Relaxed point defects in SbCa2Rb3O6 (C2/m)

Each is one defect in a periodic cell, named by the atoms that it adds and removes. Nearby atoms may have rearranged, and its site needn't be the most stable one. Unless it was free, the lattice is the bulk crystal's, which may come from another functional.

One O vacancy (Ca8O23Rb12Sb4, charge +2), loosely relaxed in r2SCAN:
47
Lattice="4.9254 -5.1209 -6.4133 4.9254 5.1209 -6.4133 6.9097 -5.1209 6.4165" pbc="T T T"
Rb 8.841 -1.764 -9.667
O 7.009 -1.46 -7.549
O 9.582 0 -7.532
O 7.009 1.461 -7.549
O 9.931 -3.73 -7.367
Ca 7.771 -3.294 -6.525
Ca 13.883 -3.383 -6.404
Ca 10.834 -1.693 -6.377
Sb 7.877 0.001 -6.42
O 15.079 -5.122 -5.29
O 11.688 -3.698 -5.312
O 5.83 -3.645 -5.305
O 8.721 -1.501 -5.317
O 6.184 0 -5.293
O 8.72 1.503 -5.317
O 5.831 3.646 -5.305
Rb 3.914 -3.358 -3.254
Rb 6.862 -1.784 -3.26
Rb 6.861 1.785 -3.261
Rb 12.815 -5.122 -3.185
Rb 12.805 -1.755 -3.228
Rb 3.931 0.001 -3.204
Rb 9.865 0.001 -3.222
Rb 9.852 -6.897 -3.136
Rb 6.749 -5.121 -3.064
Rb 9.85 -3.341 -3.136
O 7.758 0.001 -1.243
O 11.008 -8.752 -1.105
O 8.003 -6.613 -1.098
O 10.556 -5.12 -1.144
O 8.003 -3.63 -1.098
O 11.008 -1.49 -1.105
O 1.741 0.001 -1.124
O 5.008 -1.391 -0.955
Ca 2.847 -1.825 -0.113
Sb 6.165 0.001 -0.145
Ca 11.82 -6.799 0.004
Sb 8.864 -5.122 0.005
Ca 5.908 -3.427 0.037
Ca 11.821 -3.443 0.003
Ca 8.958 -1.737 0.006
Sb 0.026 -0.001 0.001
O 9.738 -6.592 1.113
O 7.158 -5.12 1.127
O 9.737 -3.65 1.112
O 6.761 -1.423 1.1
Rb 7.879 -3.366 3.186

One O vacancy (Ca8O23Rb12Sb4, charge +1, atomic moments summing to 0.6 μB), loosely relaxed in r2SCAN:
47
Lattice="4.9254 -5.1209 -6.4133 4.9254 5.1209 -6.4133 6.9097 -5.1209 6.4165" pbc="T T T"
Rb 8.84 -1.769 -9.661
O 9.947 -3.645 -7.474
O 7.017 -1.471 -7.532
O 9.576 0.001 -7.543
O 7.018 1.473 -7.533
Ca 7.822 -3.323 -6.495
Ca 13.835 -3.403 -6.412
Ca 10.845 -1.7 -6.395
Sb 7.883 0.001 -6.412
O 15.081 -5.122 -5.295
O 5.821 -3.646 -5.31
O 11.738 -3.617 -5.284
O 8.732 -1.491 -5.307
O 6.186 0.001 -5.289
O 8.731 1.495 -5.307
O 5.821 3.645 -5.311
Rb 9.855 -6.891 -3.177
Rb 12.821 -5.121 -3.193
Rb 3.913 -3.352 -3.25
Rb 9.855 -3.349 -3.175
Rb 6.876 -1.774 -3.221
Rb 12.815 -1.748 -3.229
Rb 3.945 0 -3.207
Rb 9.839 0.001 -3.197
Rb 6.875 1.773 -3.221
Rb 6.757 -5.122 -3.092
O 10.573 -5.121 -1.15
O 11 -8.756 -1.114
O 8.018 -6.605 -1.118
O 8.016 -3.638 -1.119
O 5.023 -1.476 -1.062
O 11 -1.484 -1.115
O 1.748 0.001 -1.122
O 7.624 0 -1.137
Ca 2.897 -1.794 -0.084
Ca 11.824 -6.811 0.003
Sb 8.873 -5.121 -0.008
Ca 5.919 -3.42 0.02
Ca 11.824 -3.43 -0.001
Ca 8.909 -1.719 0
Sb 0.023 0.001 -0.009
Sb 5.988 -0.001 -0.007
O 9.741 -6.594 1.1
O 7.171 -5.121 1.121
O 9.741 -3.648 1.099
O 6.814 -1.504 1.129
Rb 7.889 -3.373 3.184

One Ca vacancy (Ca7O24Rb12Sb4, charge -2), relaxed in r2SCAN:
47
Lattice="4.9254 -5.1209 -6.4133 4.9254 5.1209 -6.4133 6.9097 -5.1209 6.4165" pbc="T T T"
Rb 8.932 -1.773 -9.65
O 7.206 -1.43 -7.606
O 9.657 0.051 -7.559
O 7.066 1.506 -7.57
O 9.978 -3.628 -7.529
Sb 10.849 -5.096 -6.415
Ca 7.786 -3.362 -6.442
Ca 13.912 -3.363 -6.385
Ca 10.849 -1.691 -6.415
Sb 7.918 0.021 -6.44
Ca 4.93 1.568 -6.418
Sb 4.932 5.065 -6.418
O 15.046 -5.162 -5.255
O 9.145 -5.107 -5.281
O 5.843 -3.841 -5.252
O 11.717 -3.628 -5.301
O 8.774 -1.482 -5.313
O 8.809 1.513 -5.324
O 5.795 3.546 -5.338
O 6.335 0.135 -5.224
Rb 3.928 -3.323 -3.334
Rb 6.821 -1.783 -3.348
Rb 4.03 -0.017 -3.336
Rb 6.944 -5.153 -3.191
Rb 9.798 -3.321 -3.232
Rb 12.764 -1.774 -3.185
Rb 9.825 -0.032 -3.228
Rb 6.967 1.801 -3.187
Rb 9.945 -6.906 -3.075
Rb 12.732 -5.14 -3.075
O 10.928 -8.962 -1.168
O 10.436 -4.988 -1.196
O 1.725 -0.041 -1.166
O 7.995 -6.603 -1.106
O 7.963 -3.609 -1.095
O 10.975 -1.574 -1.081
O 5.067 -1.443 -1.129
O 7.625 0.016 -1.138
Sb 8.853 -5.103 0.021
Ca 5.922 -3.37 -0.003
Ca 2.966 -1.701 -0.008
Ca 8.878 -1.7 0.002
O 7.115 -5.069 1.14
O 9.706 -3.615 1.148
O 6.778 -1.445 1.125
O 9.566 -6.55 1.188
Rb 7.916 -3.321 3.327

One Ca vacancy (Ca7O24Rb12Sb4, charge -1, atomic moments summing to 0.8 μB), relaxed in r2SCAN:
47
Lattice="4.9254 -5.1209 -6.4133 4.9254 5.1209 -6.4133 6.9097 -5.1209 6.4165" pbc="T T T"
Rb 8.924 -1.775 -9.65
O 7.202 -1.429 -7.592
O 9.656 0.049 -7.559
O 7.065 1.498 -7.562
O 9.979 -3.63 -7.528
Sb 10.849 -5.101 -6.416
Ca 7.81 -3.373 -6.449
Ca 13.887 -3.374 -6.381
Ca 10.848 -1.699 -6.416
Sb 7.935 0.025 -6.447
Ca 4.93 1.57 -6.418
Sb 4.93 5.048 -6.419
O 15.058 -5.162 -5.265
O 9.143 -5.109 -5.284
O 5.836 -3.837 -5.263
O 11.717 -3.63 -5.304
O 8.772 -1.472 -5.318
O 8.8 1.509 -5.325
O 5.796 3.554 -5.335
O 6.341 0.139 -5.235
Rb 3.923 -3.324 -3.323
Rb 9.804 -3.323 -3.254
Rb 6.831 -1.774 -3.328
Rb 4.025 -0.018 -3.322
Rb 6.943 -5.148 -3.183
Rb 12.772 -1.775 -3.181
Rb 9.826 -0.026 -3.235
Rb 6.964 1.8 -3.165
Rb 9.936 -6.895 -3.096
Rb 12.74 -5.141 -3.093
O 10.934 -8.958 -1.157
O 10.431 -4.986 -1.184
O 1.712 -0.039 -1.155
O 7.999 -6.593 -1.101
O 7.973 -3.613 -1.095
O 10.974 -1.568 -1.084
O 5.069 -1.45 -1.127
O 7.627 0.014 -1.137
Sb 8.836 -5.096 0.029
Ca 5.923 -3.362 -0.003
Ca 2.974 -1.697 -0.017
Ca 8.869 -1.695 0.011
O 7.115 -5.072 1.14
O 9.706 -3.622 1.142
O 6.776 -1.451 1.122
O 9.57 -6.549 1.176
Rb 7.919 -3.321 3.317

One Sb vacancy (Ca8O24Rb12Sb3, charge -5), relaxed in r2SCAN:
47
Lattice="4.9254 -5.1209 -6.4133 4.9254 5.1209 -6.4133 6.9097 -5.1209 6.4165" pbc="T T T"
Rb 8.857 -1.758 -9.754
O 10.081 -3.622 -7.555
O 7.063 -1.465 -7.58
O 9.614 0.003 -7.605
O 7.063 1.471 -7.579
Ca 7.787 -3.472 -6.479
Sb 7.912 0.003 -6.453
Sb 10.844 -5.118 -6.412
Ca 4.927 -1.802 -6.412
Ca 10.845 -1.716 -6.412
Ca 4.926 1.811 -6.414
Ca 13.904 -3.474 -6.346
O 9.101 -5.118 -5.371
O 11.606 -3.622 -5.27
O 8.818 -1.438 -5.348
O 6.251 0.002 -5.338
O 8.818 1.444 -5.347
O 6.069 -3.171 -5.033
O 6.068 3.176 -5.034
O 14.477 -5.118 -4.905
Rb 6.744 -5.119 -3.358
Rb 3.932 -3.355 -3.338
Rb 4.197 0.003 -3.318
Rb 9.686 -6.781 -3.235
Rb 9.683 -3.455 -3.234
Rb 7.078 -1.661 -3.177
Rb 7.078 1.666 -3.176
Rb 12.566 -5.119 -3.093
Rb 12.831 -1.761 -3.072
Rb 10.019 0.003 -3.053
O 2.286 0.002 -1.506
O 10.695 -8.291 -1.376
O 10.693 -1.945 -1.378
O 7.944 -6.557 -1.065
O 10.511 -5.118 -1.073
O 7.945 -3.675 -1.062
O 5.154 -1.493 -1.14
O 7.661 0.003 -1.041
Ca 2.863 -1.644 -0.065
Sb 8.85 -5.118 0.043
Ca 5.918 -3.4 0.001
Ca 8.973 -1.645 0.068
O 6.683 -1.494 1.143
O 9.699 -6.587 1.167
O 7.148 -5.118 1.195
O 9.7 -3.65 1.169
Rb 7.906 -3.358 3.344

One Sb vacancy (Ca8O24Rb12Sb3, charge -4, atomic moments summing to 0.8 μB), relaxed in r2SCAN:
47
Lattice="4.9254 -5.1209 -6.4133 4.9254 5.1209 -6.4133 6.9097 -5.1209 6.4165" pbc="T T T"
Rb 8.857 -1.764 -9.727
O 10.07 -3.624 -7.551
O 7.056 -1.465 -7.569
O 9.61 0.003 -7.598
O 7.055 1.471 -7.568
Ca 7.809 -3.458 -6.473
Sb 10.844 -5.118 -6.412
Ca 13.879 -3.46 -6.354
Ca 4.926 -1.773 -6.414
Ca 10.845 -1.715 -6.412
Sb 7.91 0.003 -6.447
Ca 4.927 1.779 -6.412
O 9.103 -5.117 -5.361
O 11.619 -3.625 -5.274
O 8.808 -1.444 -5.341
O 6.243 0.001 -5.325
O 8.807 1.45 -5.341
O 6.053 -3.193 -5.048
O 6.054 3.197 -5.046
O 14.504 -5.118 -4.931
Rb 6.759 -5.119 -3.316
Rb 3.931 -3.35 -3.312
Rb 4.175 0.004 -3.312
Rb 9.704 -6.793 -3.244
Rb 9.704 -3.441 -3.243
Rb 7.058 -1.674 -3.168
Rb 7.059 1.678 -3.167
Rb 12.587 -5.12 -3.099
Rb 12.832 -1.765 -3.099
Rb 10.004 0.003 -3.096
O 2.258 0.002 -1.48
O 10.709 -8.313 -1.365
O 10.709 -1.922 -1.362
O 7.955 -6.564 -1.07
O 10.52 -5.117 -1.086
O 7.955 -3.671 -1.069
O 5.143 -1.491 -1.137
O 7.659 0.002 -1.05
Ca 2.884 -1.657 -0.057
Sb 8.852 -5.118 0.036
Ca 5.918 -3.4 0.001
Ca 8.951 -1.658 0.062
O 6.694 -1.491 1.14
O 9.707 -6.587 1.157
O 7.153 -5.118 1.188
O 9.708 -3.65 1.159
Rb 7.906 -3.352 3.317

One interstitial O atom (Ca8O25Rb12Sb4, charge -2), loosely relaxed in r2SCAN:
49
Lattice="4.9254 -5.1209 -6.4133 4.9254 5.1209 -6.4133 6.9097 -5.1209 6.4165" pbc="T T T"
Rb 8.987 -1.827 -9.689
O 9.579 -0.103 -7.656
O 7.029 -1.557 -7.634
O 6.996 1.419 -7.591
O 10.029 -3.597 -7.548
Sb 7.888 -0.08 -6.53
Sb 10.891 -5.092 -6.439
Ca 7.884 -3.453 -6.44
Ca 13.798 -3.353 -6.448
Ca 10.853 -1.701 -6.434
Ca 4.955 1.709 -6.45
O 8.816 1.281 -5.48
O 9.254 -4.974 -5.367
O 5.757 -3.617 -5.353
O 8.728 -1.555 -5.359
O 6.172 -0.108 -5.431
O 5.592 3.655 -5.443
O 15.017 -5.058 -5.296
O 11.763 -3.604 -5.31
O 7.876 -6.905 -3.898
Rb 12.921 -5.121 -3.311
Rb 6.917 -1.79 -3.264
Rb 9.796 0.116 -3.273
Rb 6.723 1.346 -3.286
Rb 9.824 -3.407 -3.215
Rb 3.942 -3.317 -3.187
Rb 12.784 -1.784 -3.166
Rb 10.093 -6.769 -3.055
Rb 6.744 -4.985 -3.053
Rb 3.785 -0.03 -3.026
O 10.883 -1.429 -1.215
O 1.658 0.037 -1.169
O 10.942 -8.738 -1.137
O 5.132 -1.468 -1.133
O 7.683 0.002 -1.109
O 10.585 -5.042 -1.036
O 8.053 -3.591 -1.022
O 8.042 -6.519 -0.93
Sb 11.786 0.028 -0.055
Ca 11.818 -6.824 -0.026
Ca 5.922 -3.387 -0.009
Ca 8.903 -1.677 0
Sb 8.893 -5.071 0.098
Ca 2.969 -1.72 0.425
O 6.812 -1.467 1.082
O 9.785 -6.567 1.196
O 7.168 -5.052 1.223
O 9.773 -3.606 1.195
Rb 7.898 -3.307 3.22

One interstitial O atom (Ca8O25Rb12Sb4, charge -1, atomic moments summing to 0.9 μB), loosely relaxed in r2SCAN:
49
Lattice="4.9254 -5.1209 -6.4133 4.9254 5.1209 -6.4133 6.9097 -5.1209 6.4165" pbc="T T T"
Rb 8.84 -1.817 -9.621
O 10.102 -3.595 -7.673
O 6.95 -1.502 -7.544
O 9.504 -0.053 -7.548
O 6.981 1.448 -7.511
Ca 7.828 -3.425 -6.46
Ca 13.814 -3.404 -6.414
Ca 4.909 -1.717 -6.369
Ca 10.823 -1.738 -6.412
Sb 7.845 -0.038 -6.417
O 9.241 -4.917 -5.592
O 11.758 -3.643 -5.357
O 15.015 -5.116 -5.25
O 5.753 -3.647 -5.3
O 8.705 -1.55 -5.339
O 6.155 -0.028 -5.265
O 8.762 1.367 -5.337
O 5.642 3.594 -5.306
O 8.26 -6.124 -4.209
Rb 12.858 -5.129 -3.269
Rb 9.719 -3.643 -3.291
Rb 7.018 1.922 -3.287
Rb 3.859 -3.289 -3.172
Rb 6.944 -1.76 -3.242
Rb 12.751 -1.81 -3.163
Rb 9.84 -0.079 -3.226
Rb 4.017 -0.004 -3.215
Rb 10.183 -7.017 -2.988
Rb 6.506 -4.969 -2.941
O 5.13 -1.512 -1.174
O 7.711 0.003 -1.207
O 10.975 -8.808 -1.08
O 10.576 -5.126 -1.055
O 10.927 -1.493 -1.115
O 1.672 -0.041 -1.105
O 8.018 -6.591 -1.039
O 8.007 -3.639 -1.045
Sb 6.008 0.02 -0.134
Sb 8.856 -5.125 0.045
Ca 5.892 -3.398 0.042
Ca 11.819 -3.427 -0.006
Ca 8.888 -1.728 -0.006
Sb 11.802 -0.033 0.03
Ca 2.967 -1.678 0.15
O 6.796 -1.446 1.052
O 9.72 -6.604 1.168
O 7.141 -5.122 1.176
O 9.723 -3.651 1.152
Rb 7.961 -3.452 3.25

One interstitial Rb atom (Ca8O24Rb13Sb4, charge +1), loosely relaxed in r2SCAN:
49
Lattice="4.9254 -5.1209 -6.4133 4.9254 5.1209 -6.4133 6.9097 -5.1209 6.4165" pbc="T T T"
Rb 8.084 -1.721 -10.127
Rb 10.576 -1.56 -8.895
O 7.073 -1.465 -7.558
O 10.066 -3.665 -7.481
O 7.009 1.5 -7.513
O 9.558 0.089 -7.435
Ca 7.923 -3.374 -6.512
Ca 13.805 -3.403 -6.442
Sb 7.868 0.017 -6.415
Ca 4.928 1.719 -6.396
Ca 10.871 -1.744 -6.123
O 15.055 -5.024 -5.41
O 5.797 -3.598 -5.369
O 9.241 -5.125 -5.299
O 11.764 -3.668 -5.267
O 8.699 -1.479 -5.258
O 6.141 -0.027 -5.337
O 8.752 1.5 -5.301
O 5.746 3.692 -5.249
Rb 7.413 -4.787 -3.61
Rb 7.149 1.272 -3.283
Rb 9.835 -6.941 -3.211
Rb 3.966 -3.442 -3.223
Rb 6.814 -1.79 -3.201
Rb 12.963 -1.792 -3.175
Rb 3.952 0.032 -3.215
Rb 9.963 -0.046 -3.222
Rb 12.59 -5.082 -3.062
Rb 9.979 -3.241 -3.127
O 10.983 -8.75 -1.163
O 10.551 -5.119 -1.178
O 7.995 -3.654 -1.151
O 7.958 -6.592 -1.132
O 5.087 -1.48 -1.096
O 11.03 -1.483 -1.125
O 7.67 -0.058 -1.107
O 1.743 -0.005 -1.126
Ca 8.861 -1.722 -0.118
Sb 11.854 -10.209 -0.031
Ca 11.821 -6.828 -0.034
Sb 8.86 -5.14 -0.047
Ca 5.932 -3.413 0.003
Ca 2.991 -1.715 -0.013
Sb 5.984 -0.032 0.021
O 9.703 -3.676 1.043
O 9.738 -6.595 1.066
O 7.18 -5.148 1.136
O 6.854 -1.504 1.138
Rb 7.736 -3.523 3.19

One interstitial Ca atom (Ca9O24Rb12Sb4, charge +2), loosely relaxed in r2SCAN:
49
Lattice="4.9254 -5.1209 -6.4133 4.9254 5.1209 -6.4133 6.9097 -5.1209 6.4165" pbc="T T T"
Ca 9.777 0.001 -10.191
Rb 8.566 -2.253 -9.314
O 9.503 0 -7.856
O 9.972 -3.66 -7.512
O 6.942 -1.492 -7.461
O 6.939 1.492 -7.46
Ca 10.855 -1.711 -6.476
Ca 13.787 -3.405 -6.395
Sb 7.835 0.001 -6.433
Ca 7.905 -3.432 -6.337
O 8.783 -1.449 -5.399
O 8.782 1.45 -5.399
O 9.19 -5.122 -5.26
O 11.717 -3.627 -5.325
O 15.1 -5.121 -5.237
O 5.745 -3.701 -5.214
O 6.194 0 -5.245
O 5.746 3.703 -5.213
Rb 4.181 0.01 -3.369
Rb 12.687 -1.654 -3.326
Rb 10.01 -6.959 -3.177
Rb 7.53 -5.122 -3.183
Rb 12.842 -5.121 -3.211
Rb 10.007 -3.283 -3.177
Rb 6.944 -1.807 -3.186
Rb 9.736 0.001 -3.232
Rb 6.943 1.809 -3.187
Rb 3.636 -2.872 -2.897
O 10.979 -8.762 -1.118
O 8.057 -6.626 -1.105
O 10.578 -5.12 -1.119
O 8.057 -3.616 -1.106
O 5.045 -1.458 -1.101
O 10.979 -1.478 -1.12
O 1.732 0.001 -1.134
O 7.637 0.002 -1.139
Ca 5.927 -3.408 -0.065
Ca 11.809 -6.816 0.03
Sb 8.883 -5.121 0.005
Ca 11.807 -3.422 0.031
Ca 8.861 -1.712 0.014
Sb 5.946 0 -0.002
Ca 2.978 -1.689 0.075
O 7.125 -5.119 1.04
O 9.717 -6.586 1.138
O 9.715 -3.652 1.137
O 6.793 -1.494 1.088
Rb 7.76 -3.466 3.088
Sb 6.917 -5.121 6.264

One interstitial Ca atom (Ca9O24Rb12Sb4, charge +1, atomic moments summing to 0.9 μB), loosely relaxed in r2SCAN:
49
Lattice="4.9254 -5.1209 -6.4133 4.9254 5.1209 -6.4133 6.9097 -5.1209 6.4165" pbc="T T T"
Ca 9.755 0.003 -10.399
Rb 8.613 -2.22 -9.314
O 9.511 0 -7.865
O 9.975 -3.663 -7.507
O 6.944 -1.495 -7.473
O 6.942 1.495 -7.473
Ca 10.856 -1.712 -6.493
Sb 7.848 0.001 -6.46
Sb 10.853 -5.121 -6.402
Ca 13.788 -3.426 -6.363
Ca 4.921 -1.703 -6.352
Ca 4.92 1.705 -6.351
Ca 7.882 -3.422 -6.321
O 8.8 -1.444 -5.419
O 8.8 1.445 -5.419
O 9.162 -5.121 -5.257
O 11.683 -3.618 -5.314
O 6.22 0 -5.254
O 14.838 -5.122 -5.092
O 5.857 -3.493 -5.052
O 5.855 3.497 -5.053
Rb 12.709 -1.719 -3.365
Rb 4.179 0.003 -3.349
Rb 9.768 0.001 -3.294
Rb 9.967 -6.933 -3.174
Rb 7.454 -5.123 -3.155
Rb 12.776 -5.121 -3.166
Rb 9.965 -3.307 -3.175
Rb 6.99 -1.762 -3.159
Rb 6.989 1.763 -3.161
Rb 3.686 -2.9 -2.898
O 1.798 0.001 -1.262
O 10.946 -8.715 -1.214
O 10.946 -1.524 -1.214
O 8.059 -6.625 -1.084
O 10.578 -5.12 -1.105
O 8.059 -3.618 -1.084
O 5.048 -1.455 -1.094
O 7.637 0.002 -1.097
Ca 5.929 -3.407 -0.083
Sb 8.89 -5.122 0.016
Ca 8.862 -1.693 0.047
Ca 2.956 -1.698 0.092
O 9.727 -6.584 1.145
O 7.124 -5.119 1.056
O 9.725 -3.656 1.144
O 6.758 -1.503 1.099
Rb 7.783 -3.402 3.049
Sb 6.929 -5.119 6.103

One interstitial Sb atom (Ca8O24Rb12Sb5, charge +5), loosely relaxed in r2SCAN:
49
Lattice="4.9254 -5.1209 -6.4133 4.9254 5.1209 -6.4133 6.9097 -5.1209 6.4165" pbc="T T T"
Rb 9.011 -1.656 -9.509
O 7.056 -1.461 -7.49
O 6.325 1.594 -7.452
O 9.995 -3.674 -7.44
O 9.593 0.149 -7.393
Sb 10.911 -5.15 -6.364
Ca 7.884 -3.462 -6.43
Sb 7.991 -0.208 -6.368
Ca 13.845 -3.467 -6.339
Ca 10.854 -1.784 -6.349
Sb 5.95 1.793 -5.588
O 8.075 1.578 -5.426
O 9.158 -5.179 -5.338
O 11.742 -3.665 -5.256
O 5.827 -3.619 -5.277
O 15.195 -5.062 -5.199
O 8.795 -1.513 -5.226
O 6.22 -0.102 -5.169
O 6.128 3.637 -5.157
Rb 9.672 -3.397 -3.624
Rb 9.781 -6.988 -3.349
Rb 12.854 -5.164 -3.221
Rb 3.905 -3.306 -3.169
Rb 12.767 -1.704 -3.231
Rb 3.919 0.012 -3.154
Rb 9.88 0.065 -3.178
Rb 6.934 -5.055 -3.149
Rb 6.943 -1.767 -3.108
Rb 7.014 1.667 -2.769
O 10.412 -5.496 -1.251
O 10.983 -8.644 -1.115
O 7.874 -6.746 -1.137
Ca 10.842 -3.395 -1.114
O 5.189 -1.513 -1.102
O 10.957 -1.247 -1.087
O 1.686 0.041 -1.109
O 7.722 -0.065 -0.999
O 8.464 -3.603 -0.85
Ca 3.127 -1.491 -0.207
Sb 8.797 -5.429 -0.094
Sb 11.83 -10.063 -0.044
Ca 11.808 -6.825 0.01
Ca 6.147 -3.351 -0.04
Ca 8.949 -1.529 0.209
O 7.229 -5.115 1.08
O 10.962 -3.413 1.108
O 9.721 -6.596 1.165
O 6.816 -1.525 1.163
Rb 7.97 -3.339 3.208

One interstitial Sb atom (Ca8O24Rb12Sb5, charge +3), loosely relaxed in r2SCAN:
49
Lattice="4.9254 -5.1209 -6.4133 4.9254 5.1209 -6.4133 6.9097 -5.1209 6.4165" pbc="T T T"
Rb 8.971 -1.795 -9.611
O 6.968 -1.54 -7.565
O 6.942 1.383 -7.619
O 9.943 -3.705 -7.42
O 9.479 0.135 -7.409
Ca 7.846 -3.409 -6.451
Sb 7.755 -0.069 -6.501
Ca 13.789 -3.396 -6.374
Ca 4.918 -1.697 -6.334
Ca 10.817 -1.706 -6.34
O 8.912 -5.323 -5.485
O 8.602 1.951 -5.364
O 6.158 3.584 -5.419
O 5.857 -3.722 -5.283
O 11.612 -3.693 -5.279
O 8.701 -1.39 -5.319
O 6.187 0.015 -5.289
O 15.201 -5.188 -5.243
Rb 3.882 -3.326 -3.397
Rb 12.963 -5.155 -3.331
Rb 12.628 -1.823 -3.315
Rb 3.927 0.024 -3.305
Rb 9.771 -3.539 -3.175
Rb 6.989 -1.821 -3.245
Rb 9.855 0.052 -3.196
Rb 6.778 1.359 -2.959
Rb 10.283 -6.879 -2.75
Rb 6.501 -4.849 -2.64
O 5.194 -1.477 -1.221
O 1.676 0.04 -1.232
O 10.969 -8.736 -1.044
O 8.012 -6.574 -1.04
O 10.594 -5.072 -0.979
O 8.043 -3.587 -0.985
O 11.061 -1.474 -1.045
O 7.726 -0.046 -1.028
Ca 2.978 -1.758 -0.894
Sb 11.865 -10.184 -0.057
Ca 11.832 -3.424 0.002
Ca 8.943 -1.721 0.05
Sb 5.993 -0.05 -0.035
Sb 8.866 -5.095 0.086
Ca 5.922 -3.35 0.122
O 9.706 -6.613 1.176
O 7.126 -5.101 1.166
O 9.763 -3.615 1.18
O 6.674 -1.46 1.172
Sb 2.979 -1.549 1.898
Rb 7.961 -3.381 3.189

One interstitial Sb atom (Ca8O24Rb12Sb5, charge +4, atomic moments summing to 0.8 μB), loosely relaxed in r2SCAN:
49
Lattice="4.9254 -5.1209 -6.4133 4.9254 5.1209 -6.4133 6.9097 -5.1209 6.4165" pbc="T T T"
Rb 9.003 -1.648 -9.48
O 7.059 -1.433 -7.511
O 10.029 -3.673 -7.45
O 9.549 0.16 -7.413
O 6.34 1.564 -7.246
Ca 7.88 -3.452 -6.454
Sb 10.892 -5.165 -6.351
Ca 10.844 -1.762 -6.361
Ca 13.857 -3.47 -6.332
Sb 7.928 -0.142 -6.342
Sb 5.796 1.775 -5.368
O 9.126 -5.188 -5.342
O 5.828 -3.613 -5.312
O 8.783 -1.508 -5.266
O 8.227 1.547 -5.33
O 5.956 3.771 -5.333
O 15.173 -5.063 -5.22
O 11.725 -3.66 -5.244
O 6.21 -0.2 -5.159
Rb 9.652 -3.376 -3.616
Rb 9.819 -6.968 -3.335
Rb 9.96 0.068 -3.28
Rb 6.941 -5.109 -3.203
Rb 12.895 -5.119 -3.217
Rb 3.969 -3.301 -3.219
Rb 12.816 -1.715 -3.232
Rb 6.973 -1.762 -3.073
Rb 3.931 0.011 -3.124
Rb 7.2 1.636 -2.683
O 10.438 -5.478 -1.265
Ca 10.943 -3.389 -1.172
O 10.919 -1.234 -1.156
O 1.701 0.052 -1.172
O 10.981 -8.663 -1.131
O 7.893 -6.695 -1.102
O 5.157 -1.521 -1.09
O 8.423 -3.609 -0.925
O 7.72 -0.11 -0.936
Ca 3.06 -1.575 -0.176
Sb 11.844 -10.103 -0.058
Sb 8.839 -5.369 -0.083
Ca 11.826 -6.838 -0.009
Ca 6.098 -3.363 -0.026
Ca 8.974 -1.593 0.207
O 10.717 -3.441 1.012
O 7.266 -5.084 1.107
O 9.741 -6.59 1.156
O 6.807 -1.527 1.191
Rb 8.002 -3.307 3.196

One interstitial Sb atom (Ca8O24Rb12Sb5, charge +2, atomic moments summing to 0.8 μB), loosely relaxed in r2SCAN:
49
Lattice="4.9254 -5.1209 -6.4133 4.9254 5.1209 -6.4133 6.9097 -5.1209 6.4165" pbc="T T T"
Rb 8.983 -1.787 -9.6
O 6.937 -1.569 -7.561
O 6.898 1.375 -7.631
O 10.011 -3.698 -7.53
O 9.492 0.06 -7.366
Ca 7.864 -3.413 -6.517
Ca 13.78 -3.407 -6.426
Ca 10.81 -1.731 -6.357
Sb 7.728 -0.151 -6.417
Ca 4.882 -1.736 -6.346
O 9.022 -5.14 -5.524
O 6.151 3.598 -5.408
O 15.193 -5.19 -5.254
O 5.87 -3.764 -5.294
O 11.669 -3.7 -5.333
O 8.746 -1.663 -5.285
O 5.965 -0.095 -5.214
Sb 7.894 -6.318 -4.467
Rb 3.821 -3.312 -3.424
Rb 12.942 -5.167 -3.306
Rb 6.972 -1.778 -3.265
Rb 12.623 -1.836 -3.314
Rb 3.914 -0.007 -3.276
Rb 9.795 -3.511 -3.185
Rb 9.849 0.003 -3.237
Rb 6.851 1.462 -3.107
Rb 10.288 -6.948 -2.799
Rb 6.41 -4.657 -2.525
O 5.185 -1.515 -1.206
O 1.691 -0.033 -1.235
O 10.978 -8.787 -1.073
O 7.997 -6.561 -1.073
O 7.74 -0.039 -1.121
O 10.566 -5.107 -1.01
O 8.056 -3.569 -0.954
O 11.057 -1.51 -1.039
Ca 2.981 -1.868 -0.752
Sb 6.023 -0.036 -0.098
Ca 11.827 -3.489 0.003
Ca 8.942 -1.718 0.043
Sb 8.858 -5.105 0.075
Ca 5.888 -3.326 0.193
O 6.745 -1.428 1.124
O 9.67 -6.642 1.152
O 7.117 -5.1 1.165
O 9.759 -3.633 1.18
O 3.819 -2.813 1.314
Rb 7.982 -3.407 3.2
Sb 6.95 -5.105 6.352

O in place of one Rb atom (Ca8O25Rb11Sb4, charge -1), loosely relaxed in r2SCAN:
48
Lattice="4.9254 -5.1209 -6.4133 4.9254 5.1209 -6.4133 6.9097 -5.1209 6.4165" pbc="T T T"
Rb 8.9 -1.742 -9.645
O 7.855 2.123 -8.47
O 10.022 -3.643 -7.546
O 7.078 -1.504 -7.514
O 9.626 -0.11 -7.476
O 6.982 1.412 -7.474
Sb 10.909 -5.103 -6.412
Ca 7.916 -3.467 -6.441
Ca 13.879 -3.404 -6.407
Ca 10.905 -1.732 -6.424
Sb 7.976 -0.112 -6.36
O 15.099 -5.162 -5.372
O 5.818 -3.64 -5.378
O 5.835 3.629 -5.359
O 9.177 -5.111 -5.304
O 11.756 -3.627 -5.319
O 6.225 0.009 -5.349
O 8.769 1.445 -5.339
O 8.764 -1.56 -5.228
Rb 13.169 -4.982 -3.316
Rb 12.764 -1.725 -3.319
Rb 9.888 -6.84 -3.246
Rb 6.69 -5.068 -3.199
Rb 9.876 -3.373 -3.237
Rb 6.735 -1.846 -3.244
Rb 3.865 -0.28 -3.162
Rb 9.832 0.003 -3.176
Rb 6.899 1.763 -3.243
O 11.002 -8.753 -1.157
O 8.014 -6.582 -1.179
O 10.608 -5.087 -1.171
O 8.029 -3.622 -1.167
O 11.013 -1.497 -1.152
O 1.722 0.015 -1.184
O 7.682 0.031 -1.156
O 5.181 -1.441 -1.05
Sb 8.887 -5.103 -0.066
Ca 5.911 -3.414 -0.07
Ca 3.023 -1.72 -0.126
Ca 8.891 -1.695 -0.05
Ca 11.847 -6.84 -0.019
Ca 11.793 -3.398 0.01
Sb 0.036 -0.002 -0.041
O 9.731 -6.566 0.999
O 7.182 -5.078 1.059
O 9.748 -3.638 1.082
O 6.862 -1.446 1.132
Rb 7.918 -3.307 3.162
